Relaxed structures from a DFT study of an interstitial O2 molecule in amorphous In-Ga-Zn oxide (In:Ga:Zn = 4:1:1)

They can include metastable forms and reference structures, such as a clean host or a free molecule. Learned potentials proposed many of the starting structures, and made any amorphous part.

A periodic cell (Ga12In48O104Zn12, charge -2), relaxed in HSE06:
176
Lattice="13.1759 0 0 0 13.1759 0 0 0 13.1759" pbc="T T T"
In 10.581 12.444 0.031
O 1.482 6.741 0.111
In 7.941 10.324 0.099
O 4.034 11.364 0.306
O 2.493 1.547 0.437
O 0.858 9.383 0.459
In 7.499 7.136 0.617
O 6.243 8.844 0.555
O 9.079 5.806 0.707
O 5.043 0.745 0.84
O 1.387 12.312 0.836
O 11.025 1.214 1.006
O 12.013 4.84 1.012
O 8.935 8.768 0.986
O 12.014 7.385 1.051
In 10.918 9.131 1.117
O 8.002 1.236 1.2
O 11.76 11.054 1.195
O 6.535 11.477 1.158
O 12.423 1.227 1.403
Ga 0.395 10.933 1.447
O 9.152 11.768 1.41
O 1.067 3.527 1.485
O 4.368 3.385 1.556
O 3.261 9.272 1.616
In 3.257 12.912 1.584
O 3.709 6.362 1.652
In 6.17 2.233 1.86
In 2.082 7.699 1.904
In 5.12 10.072 1.922
Ga 2.628 2.745 2.003
Zn 7.453 12.727 2.257
Zn 9.298 2.008 2.436
In 12.395 3.154 2.387
Ga 12.284 6.156 2.478
In 8.902 5.112 2.647
O 7.187 6.433 2.678
O 7.598 3.394 2.839
O 10.343 3.541 2.904
In 4.379 5.075 3.041
O 2.946 1.225 3.139
O 0.737 6.901 3.142
O 0.898 10.685 3.205
O 4.106 11.674 3.187
O 10.94 9.616 3.299
In 9.936 11.467 3.274
O 10.6 6.4 3.377
O 6.388 0.748 3.578
O 2.623 3.928 3.595
O 5.728 8.964 3.74
O 9.581 0.61 3.796
O 12.689 4.772 3.812
O 7.985 11.537 4.03
O 12.427 1.953 4.083
Ga 7.002 7.582 4.054
Zn 2.623 10.763 4.162
In 1.462 5.484 4.532
In 10.273 8.075 4.544
O 8.341 8.741 4.525
O 11.511 12.07 4.483
O 5.341 4.164 4.578
Zn 10.828 4.563 4.633
In 12.632 10.313 4.599
Ga 11.231 0.695 4.658
In 4.727 13.056 4.686
O 3.674 6.287 4.783
In 2.543 2.285 4.931
In 7.23 3.487 4.893
O 8.862 4.882 4.925
O 2.555 9.007 4.941
Zn 4.275 8.182 4.981
In 7.949 0.186 5.185
In 6.936 10.232 5.299
O 12.219 8.365 5.351
O 4.26 1.6 5.829
O 6.682 6.883 5.772
O 3.225 11.812 5.849
O 1.1 1.083 5.875
In 12.872 2.659 6.004
O 1.429 3.809 5.976
O 6.229 12.246 5.992
O 7.818 1.991 6.123
O 11.167 1.517 6.326
O 5.247 9.423 6.34
O 11.741 4.473 6.431
In 4.882 5.255 6.359
O 1.089 6.478 6.383
O 0.436 10.679 6.433
O 10.01 7.184 6.554
In 1.507 8.609 6.62
O 9.201 12.664 6.721
In 8.333 5.758 6.775
In 12.217 6.868 6.782
O 6.736 4.367 6.934
In 1.685 12.684 6.964
O 10.384 10.029 7.239
O 7.87 9.668 7.279
Zn 3.972 10.566 7.285
Ga 4.098 2.05 7.635
Zn 1.785 4.858 7.593
In 6.265 8.102 7.634
O 4.638 6.818 7.672
Ga 9.373 8.53 7.72
Zn 12.209 10.123 7.733
O 3.772 3.89 7.756
Ga 8.99 11.243 7.841
Zn 6.021 12.759 7.867
In 10.413 0.7 8.041
In 7.524 2.78 8.059
O 9.257 4.363 8.108
O 0.031 8.387 8.144
Ga 11.09 4.44 8.156
O 2.903 0.855 8.28
O 2.787 9.149 8.26
O 5.777 1.501 8.372
O 8.019 7.126 8.448
O 11.848 6.041 8.623
O 12.342 0.842 8.841
O 4.598 11.695 8.766
O 1.368 11.835 8.792
O 7.465 11.851 8.945
O 8.902 1.584 9.174
O 1.252 3.721 9.176
O 2.082 6.185 9.161
O 10.133 11.995 9.232
In 3.735 7.499 9.424
O 5.547 8.77 9.546
O 11.306 3.329 9.574
O 9.815 8.582 9.55
In 1.311 9.827 9.646
O 12.43 10.54 9.709
Zn 6.014 10.707 9.692
In 0.172 6.712 9.826
In 0.01 2.385 10.02
O 7.265 3.693 10.03
In 3.063 4.333 10.035
In 2.978 12.748 9.981
In 12.936 12.52 10.099
Ga 8.761 7.208 10.234
Zn 5.742 1.523 10.328
In 9.332 3.762 10.302
In 8.653 12.845 10.463
O 4.457 5.834 10.586
In 10.74 9.979 10.746
O 1.266 0.747 10.821
O 4.588 3.077 10.804
O 9.687 5.789 10.906
O 0.868 8.281 10.953
O 2.367 10.952 11.034
O 4.367 0.4 11.279
In 6.08 4.567 11.449
O 7.039 0.575 11.496
O 7.743 7.821 11.598
O 6.408 10.677 11.604
O 12.626 6.032 11.718
In 5.804 8.535 11.676
O 3.739 8.232 11.773
O 9.386 11.102 11.855
O 9.614 0.728 11.991
O 12.261 12.764 12.024
O 12.81 2.71 12.085
O 2.576 4.429 12.132
O 11.457 8.728 12.215
O 9.323 3.239 12.304
Zn 10.962 2.206 12.41
Ga 8.046 1.845 12.6
Ga 0.036 7.906 12.632
In 5.596 12.408 12.576
In 4.195 2.225 12.661
In 3.639 6.239 12.714
O 6.426 2.922 12.847
In 10.776 5.941 12.764
O 5.862 6.104 12.803
In 2.743 9.912 12.759
In 0.632 0.812 12.889
In 0.647 4.651 12.949
